Relaxed surfaces of Ta2Cs2Rb3KO8 (R3)

Miller indices refer to the conventional cell with roughly a = 23.8 Å, c = 6.9 Å. A slab's termination, or an adsorbate's site, needn't be the most stable one. Unless it was free, the lattice is the bulk crystal's, which may come from another functional.

A (11-20) slab (6 Cs, 3 K, 24 O, 9 Rb and 6 Ta atoms), relaxed in r2SCAN with the first 17 atoms held:
48
Lattice="7.0235 0 0 2.3412 13.7172 0 0 0 28.6111" pbc="T T F"
Rb 4.423 8.312 12.239
O 4.998 2.331 12.936
O 4.167 10.914 13.05
Ta 3.75 12.711 13.151
Cs 8.058 10.031 13.438
O 8.937 12.899 13.407
Rb 6.764 6.259 13.718
K 0.466 2.113 14.104
O 2.334 7.248 14.164
Cs 3.376 4.362 14.607
O 4.514 13.376 14.714
Rb 4.702 0.536 15.01
O 5.057 8.033 15.198
O 6.508 4.256 15.566
K 5.148 10.72 15.637
Ta 3.252 7.892 15.654
O 2.657 9.599 16.032
O 6.859 8.774 8.465
Cs 5.051 6.731 8.932
Cs 4.524 10.956 9.743
O 2.67 8.466 9.869
O 5.17 2.734 10.007
Ta 7.897 9.056 9.952
Cs 2.097 2.214 10.1
O 7.775 10.83 10.474
Rb 7.407 13.558 11.187
Rb 2.032 5.983 11.319
O 7.08 8.02 11.279
Ta 5.552 3.519 11.624
O 4.351 13.558 11.604
O 4.632 5.137 11.841
O 7.394 3.792 11.879
Rb 2.294 12.395 16.604
O 6.997 1.588 16.785
Ta 6.185 3.243 17.086
O 6.607 12.337 17.128
O 4.327 3.006 17.195
O 3.02 6.874 17.194
Cs 6.62 7.104 17.51
Rb 2.578 0.897 17.579
O 5.675 9.847 18.418
O 6.927 4.137 18.525
Rb 2.635 4.631 18.61
Ta 6.386 11.517 18.771
Rb 2.978 9.392 18.868
O 8.096 11.432 19.542
O 5.09 12.543 19.647
K 2.777 12.951 20.533

A (02-21) slab (12 Cs, 6 K, 48 O, 18 Rb and 12 Ta atoms), relaxed in r2SCAN with the first 56 atoms held:
96
Lattice="14.4944 0 0 -4.9783 13.6126 0 0 0 31.1672" pbc="T T F"
Rb 3.852 3.239 12.528
O 5.826 5.224 12.592
O -0.979 6.472 12.62
O 1.749 5.212 12.679
O -1.736 9.979 12.782
O 9.969 1.595 12.895
O 6.007 11.275 12.941
Cs 7.927 13.534 12.934
Ta -3.571 9.982 12.994
O -4.205 11.726 12.992
Rb 10.871 6.308 13.388
O 1.75 12.518 13.448
K 7.667 9.206 13.56
Ta 6.108 0.619 13.844
K 8.073 3.399 13.815
O 1.279 8.061 13.754
Rb 3.509 9.862 13.942
Rb -0.736 3.832 13.991
O 5.322 7.814 14.068
O 4.294 0.652 14.235
Ta 6.12 6.153 14.18
O 7.963 6.419 14.235
O 10.541 9.075 14.576
Rb 4.506 13.101 14.574
K -1.235 8.144 14.801
O 7.131 1.287 15.255
Rb -3.259 13.457 15.261
O 5.479 5.244 15.666
O 12.156 5.348 15.716
O 13.631 1.547 15.751
Cs 2.741 6.706 15.948
Cs 0.357 11.3 15.937
Rb 9.438 6.944 16.427
Cs 10.489 3.018 16.607
O 3.41 10.827 16.579
Cs 6.479 10.467 16.843
O 8.924 12.354 16.794
O 6.177 13.607 16.777
Ta 12.978 0.328 16.989
Rb 10.527 10.124 17.056
Cs 5.356 2.683 17.177
Ta -1.625 5.923 17.339
O 0.231 5.919 17.341
O -2.073 12.185 17.456
O -2.344 7.622 17.594
Rb 8.057 0.028 17.665
O 8.683 4.961 18.19
Ta 3.098 10.053 18.247
Rb 6.121 6.485 18.328
O 8.095 8.47 18.392
O 1.29 9.717 18.421
O 4.018 8.458 18.479
O 0.533 13.225 18.583
O 13.254 0.908 18.741
Cs 0.68 3.167 18.735
O 12.237 4.841 18.696
Rb 11.799 0.881 8.944
O 9.553 2.018 9.957
Rb 9.013 10.862 10.112
O 6.489 12.107 10.105
Cs -1.81 7.833 10.289
Rb 7.155 3.512 10.571
O 1.067 7.618 10.81
Cs 3.136 13.3 10.843
O 6.782 9.221 10.933
O 3.959 10.414 10.961
Cs 4.105 7.385 11.069
O 12.235 2.512 11.169
Ta 5.763 10.76 11.181
Rb 8.25 6.86 11.323
Ta 10.422 2.679 11.467
O 10.167 8.955 11.605
O 9.683 4.384 11.763
Rb 0.821 10.354 11.905
O 6.389 1.725 12.358
Ta 0.831 6.796 12.458
O 2.947 1.381 18.545
Ta -1.323 13.289 18.753
O 9.131 2.126 19.202
Rb -1.462 9.636 19.375
Ta 8.44 3.826 19.629
O 3.605 11.259 19.593
K 10.433 6.646 19.726
K -4.525 12.413 19.652
Rb 5.782 13.082 19.683
Ta 8.38 9.302 20.018
O 7.406 10.888 20.013
O 6.672 4.004 20.115
O 10.202 9.636 20.074
Rb 11.695 2.888 20.388
O -1.681 12.451 20.357
K 1.126 11.809 20.528
O 9.467 4.512 21.019
O 7.711 8.153 21.322
Cs 5.017 9.307 21.271
Cs 7.327 5.622 22.514

A (10-11) slab (12 Cs, 6 K, 48 O, 18 Rb and 12 Ta atoms), relaxed in r2SCAN with the first 42 atoms held:
96
Lattice="13.9156 0 0 -6.367 12.3736 0 0 0 30.8369" pbc="T T F"
O 6.832 0.463 12.563
Cs 8.557 8.548 12.604
Rb 5.047 2.844 13.138
Cs 12.2 0.251 13.308
O 0.529 6.116 13.26
Ta 2.119 0.611 13.435
O -5.218 11.402 13.435
O 3.228 4.838 13.709
O 1.077 1.987 14.091
Ta 1.964 5.967 14.442
O 3.653 0.518 14.488
Rb -0.941 3.785 14.527
Rb 5.64 6.368 14.573
O 2.77 7.601 14.799
Cs -0.69 8.492 14.837
Rb 6.587 0.629 15.24
Cs 9.039 3.875 15.221
O -2.9 6.264 15.167
Rb 3.082 10.427 15.301
O 6.064 3.797 15.598
O 8.142 7.305 15.668
K 3.024 3.019 15.775
O 1.341 5.149 16
O 9.192 0.917 16.1
Rb 7.861 10.388 16.139
Ta 9.906 7.307 16.245
O -3.39 9.046 16.232
O 0.602 10.55 16.595
O 5.491 11.982 16.56
O 11.563 2.689 16.697
Rb -2.455 11.573 16.822
Ta 10.774 1.035 17.045
Ta 5.94 3.528 17.438
Rb -1.084 5.545 17.488
O 5.156 1.847 17.616
Cs 0.318 1.84 18.025
O 10.061 6.685 17.998
O -0.45 8.14 18.086
O 7.641 3.425 18.151
O 4.977 4.866 18.291
Ta 0.419 9.759 18.272
Cs 2.504 6.519 18.358
Cs 0.115 10.372 8.185
Rb 7.818 2.93 8.504
Cs 10.091 6.062 8.712
O -1.824 8.342 8.741
O 7.238 5.637 8.931
Rb 10.695 0.037 9.349
O 10.32 2.802 9.537
O 7.838 0.202 9.723
O -4.641 9.253 9.675
O -2.261 11.129 9.769
Ta -2.828 9.359 9.925
Rb -5.247 11.989 10.033
Rb 4.973 1.292 10.145
O -1.221 4.632 10.297
O 12.912 1.508 10.356
Ta 11.843 3.015 10.595
Ta 6.922 5.454 10.735
Rb -0.121 7.272 10.782
O 6.325 3.676 10.887
O 0.795 10.077 11.226
Cs 1.507 3.764 11.429
Ta 1.506 11.771 11.409
O 8.59 5.45 11.551
O 5.848 6.739 11.567
O -2.458 8.723 11.641
O 2.722 1.083 11.733
K 8.675 2.706 11.843
Cs 3.541 8.362 11.914
O 3.285 11.592 11.909
O 11.265 3.007 12.359
Rb -2.77 5.969 12.494
K -1.664 11.083 12.542
O -4.71 11.73 18.29
K 7.656 0.656 18.532
O 10.344 0.998 18.855
Cs 7.307 6.723 18.923
O 2.137 9.516 18.905
Rb 10.264 3.984 19.003
O 7.48 9.452 19.235
K -2.752 8.85 19.324
O -0.638 10.927 19.257
Cs 4.686 10.516 19.587
O -0.719 3.832 19.837
Ta -5.542 10.984 19.778
Rb 3.897 0.443 19.958
O 1.975 2.507 20.503
O 7.157 12.198 20.489
Rb 4.092 4.277 20.871
O -4.196 10.744 21.014
Ta 0.694 3.754 21.078
O 1.687 5.304 21.202
Rb 11.797 1.709 21.269
K 1.223 0.669 22.448
O 0.016 2.979 22.609

A (14-50) slab (18 Cs, 9 K, 72 O, 27 Rb and 18 Ta atoms), relaxed in r2SCAN with the first 48 atoms held:
144
Lattice="7.0235 0 0 2.3412 36.2924 0 0 0 29.5491" pbc="T T F"
Rb 2.647 8.623 12.695
Cs 6.715 35.42 12.68
O 3.004 35.777 12.758
O 2.657 5.654 13.002
Rb 2.082 24.92 12.955
Rb 2.647 32.676 13.003
Cs 1.035 3.026 13.069
Rb 2.361 16.733 13.114
Cs 5.717 22.837 13.174
O 6.691 32.527 13.378
O 4.675 25.71 13.7
O 6.508 29.538 13.847
Cs 3.376 28.576 13.924
O 6.855 16.608 14.032
O 1.826 22.423 14.046
O 6.691 13.538 14.41
O 2.173 19.472 14.399
Rb 2.647 13.139 14.468
Ta 6.091 31.202 14.531
Ta 3.252 35.964 14.588
O 5.057 5.132 14.698
Ta 3.252 5.606 14.75
O 4.255 15.415 14.748
Rb 4.702 18.615 14.75
O 4.255 31.296 14.834
O 7.398 26.112 14.934
Rb 4.423 2.173 14.982
Ta 6.091 15.199 14.981
O 5.057 36.156 15.025
O 6.596 20.689 15.075
Ta 1.409 20.999 15.145
Cs 6.715 7.531 15.233
O 7.016 1.134 15.294
Ta 5.594 25.83 15.319
O 2.657 34.427 15.42
O 3.004 7.284 15.503
O 2.334 4.264 15.663
O 4.998 27.319 16.234
K 7.489 28.507 16.228
O 6.855 31.32 16.226
O 5.345 24.339 16.395
K 7.489 18.016 16.466
K 5.148 33.838 16.452
Rb 6.764 4.014 16.719
Cs 2.033 24.449 16.744
O 6.508 15.439 16.764
Rb 2.361 32.052 16.793
O 2.009 21.335 16.869
Cs 4.085 22.392 8.072
O 7.901 22.876 8.241
Rb 2.825 31.741 8.186
O 2.741 29.107 8.301
Rb 6.918 4.091 8.613
Rb 6.545 11.939 8.629
Rb 7.208 19.972 8.678
Cs 7.554 26.98 8.65
Cs 2.604 9.554 9.015
Cs 1.731 15.57 8.982
O 4.415 19.84 8.999
O 2.17 12.526 9.254
O 6.688 9.383 9.351
O 4.368 16.785 9.415
O 4.606 3.6 9.665
O 4.277 0.533 9.823
O 1.8 2.515 10.014
O 6.962 6.397 10.011
Ta 3.802 18.419 10.04
Ta 8.007 23.193 10.049
O 5.183 28.295 10.047
Ta 3.44 28.967 10.009
O 1.933 18.389 10.146
Rb 0.044 0.471 10.331
Rb 2.566 5.668 10.281
Ta 3.624 2.186 10.361
O 4.318 7.812 10.526
Ta 6.177 8.012 10.505
O 4.954 12.935 10.517
O 2.788 23.366 10.511
O 7.076 24.726 10.608
O 3.419 30.734 10.606
Ta 3.128 12.786 10.837
Rb 4.459 25.555 10.762
O 7.375 21.683 10.911
O 2.328 27.832 10.972
Cs 6.713 30.749 11.056
O 2.62 14.41 11.568
K 5.212 15.431 11.575
O 4.418 18.607 11.784
K 5.188 4.957 12.017
O 2.785 11.413 12.034
K 2.799 20.959 11.997
O 3.89 2.307 12.182
O 6.771 8.456 12.199
Rb 7.055 19.072 12.3
Cs 6.614 11.407 12.414
Rb 6.865 27.331 12.384
Cs 6.667 12.124 17.089
O 2.665 12.341 17.332
Rb 5.061 21.624 17.27
Rb 2.663 9.361 17.539
Cs 3.391 16.039 17.545
O 5.146 18.595 17.464
Rb 2.042 1.451 17.718
Rb 4.861 29.761 17.744
O 6.807 9.254 17.81
O 2.274 29.248 17.807
O 4.625 2.543 17.971
Cs 8.132 35.472 18.148
O 6.279 6.282 18.179
Cs 3.301 5.302 18.517
O 4.864 32.371 18.537
Ta 6.186 7.938 18.973
Rb 5.029 26.311 18.986
O 2.28 26.506 19.049
O 4.168 35.237 18.967
Ta 3.047 12.723 19.116
O 6.838 28.348 19.088
O 4.882 12.988 19.267
O 7.462 18.13 19.328
Ta 5.642 18.621 19.251
Ta 8.692 28.256 19.259
O 0.231 2.863 19.394
O 4.434 8.341 19.455
Rb 6.501 15.136 19.501
Ta 5.439 2.493 19.648
O 2.118 14.242 19.68
Cs 2.143 20.51 19.658
O 2.187 33.009 19.657
Ta 3.971 33.522 19.672
O 5.319 20.339 19.816
Rb 7.077 31.369 19.901
O 2.722 11.216 20.135
O 4.586 17.342 20.095
O 5.119 0.839 20.414
K 5.484 10.753 20.406
O 7.21 7.899 20.523
O 4.756 3.898 20.637
K 7.016 5.163 20.723
O 2.215 29.142 20.793
Rb 2.261 16.615 21.048
Rb 2.516 8.818 21.302
O 4.676 33.326 21.368
Cs 2.683 0.181 21.583
K 3.157 31.166 21.857
